Relaxed structures: F-43m GaSb(110) on P63/mmc MoTe2(0001)

4 cells of GaSb(110) on 10 of MoTe2(0001), with [001] along [1-100]; the film is strained by +2.6% and +0.5% in the plane and −0.6% along its normal. The learned potential PET-MAD placed the film on the substrate, for up to three pairs of terminations. DFT then relaxed up to 6 Å on each side of the interface, with the rest of the substrate held and the rest of the film rigid, and the same atoms of each slab alone.

The strained slab of F-43m GaSb(110) alone (44 Ga and 44 Sb atoms), relaxed in r2SCAN+rVV10:
88
Lattice="0 6.1415 0 -17.7291 0 0 0 0 35.84" pbc="T T F"
Sb -16.103 3.493 6.945
Sb -11.67 3.493 6.946
Sb -7.238 3.493 6.945
Sb -2.805 3.493 6.945
Ga -13.887 4.752 7.694
Ga -9.454 4.752 7.694
Ga -5.021 4.751 7.694
Ga -0.59 4.753 7.694
Ga -16.1 2.161 9.261
Ga -11.668 2.16 9.261
Ga -7.236 2.16 9.261
Ga -2.804 2.161 9.261
Sb -13.885 0.645 9.351
Sb -9.452 0.645 9.351
Sb -5.02 0.645 9.351
Sb -0.588 0.645 9.352
Sb -16.101 3.675 11.461
Sb -11.669 3.675 11.461
Sb -7.237 3.675 11.461
Sb -2.804 3.675 11.461
Ga -13.885 5.189 11.491
Ga -9.453 5.189 11.491
Ga -5.02 5.189 11.491
Ga -0.588 5.189 11.491
Sb -13.886 0.619 13.624
Sb -9.454 0.619 13.624
Sb -5.021 0.619 13.624
Sb -0.589 0.619 13.624
Ga -16.102 2.129 13.624
Ga -11.67 2.129 13.624
Ga -7.238 2.129 13.624
Ga -2.805 2.129 13.624
Sb -16.102 3.69 15.772
Sb -11.67 3.69 15.772
Sb -7.237 3.69 15.772
Sb -2.805 3.69 15.772
Ga -13.886 5.2 15.772
Ga -9.454 5.2 15.772
Ga -5.022 5.2 15.772
Ga -0.589 5.2 15.772
Sb -13.886 0.619 17.92
Sb -9.454 0.619 17.92
Sb -5.021 0.619 17.92
Sb -0.589 0.619 17.92
Ga -16.102 2.129 17.92
Ga -11.67 2.129 17.92
Ga -7.238 2.129 17.92
Ga -2.805 2.129 17.92
Sb -16.102 3.69 20.067
Sb -11.67 3.69 20.067
Sb -7.237 3.69 20.067
Sb -2.805 3.69 20.067
Ga -13.886 5.2 20.067
Ga -9.454 5.2 20.067
Ga -5.022 5.2 20.067
Ga -0.589 5.2 20.067
Sb -13.886 0.619 22.215
Sb -9.454 0.619 22.215
Sb -5.021 0.619 22.215
Sb -0.589 0.619 22.215
Ga -16.102 2.129 22.215
Ga -11.67 2.129 22.215
Ga -7.238 2.129 22.215
Ga -2.805 2.129 22.215
Sb -16.099 3.667 24.379
Sb -11.666 3.667 24.379
Sb -7.234 3.667 24.379
Sb -2.802 3.667 24.379
Ga -13.883 5.187 24.353
Ga -9.451 5.187 24.353
Ga -5.018 5.187 24.353
Ga -0.586 5.187 24.353
Sb -13.883 0.641 26.485
Sb -9.451 0.641 26.485
Sb -5.019 0.641 26.485
Sb -0.586 0.641 26.485
Ga -16.098 2.156 26.595
Ga -11.666 2.156 26.595
Ga -7.233 2.156 26.595
Ga -2.801 2.156 26.595
Ga -13.893 4.75 28.148
Ga -9.46 4.75 28.148
Ga -5.028 4.75 28.148
Ga -0.596 4.75 28.148
Sb -16.107 3.492 28.906
Sb -11.674 3.492 28.906
Sb -7.242 3.492 28.906
Sb -2.81 3.492 28.906
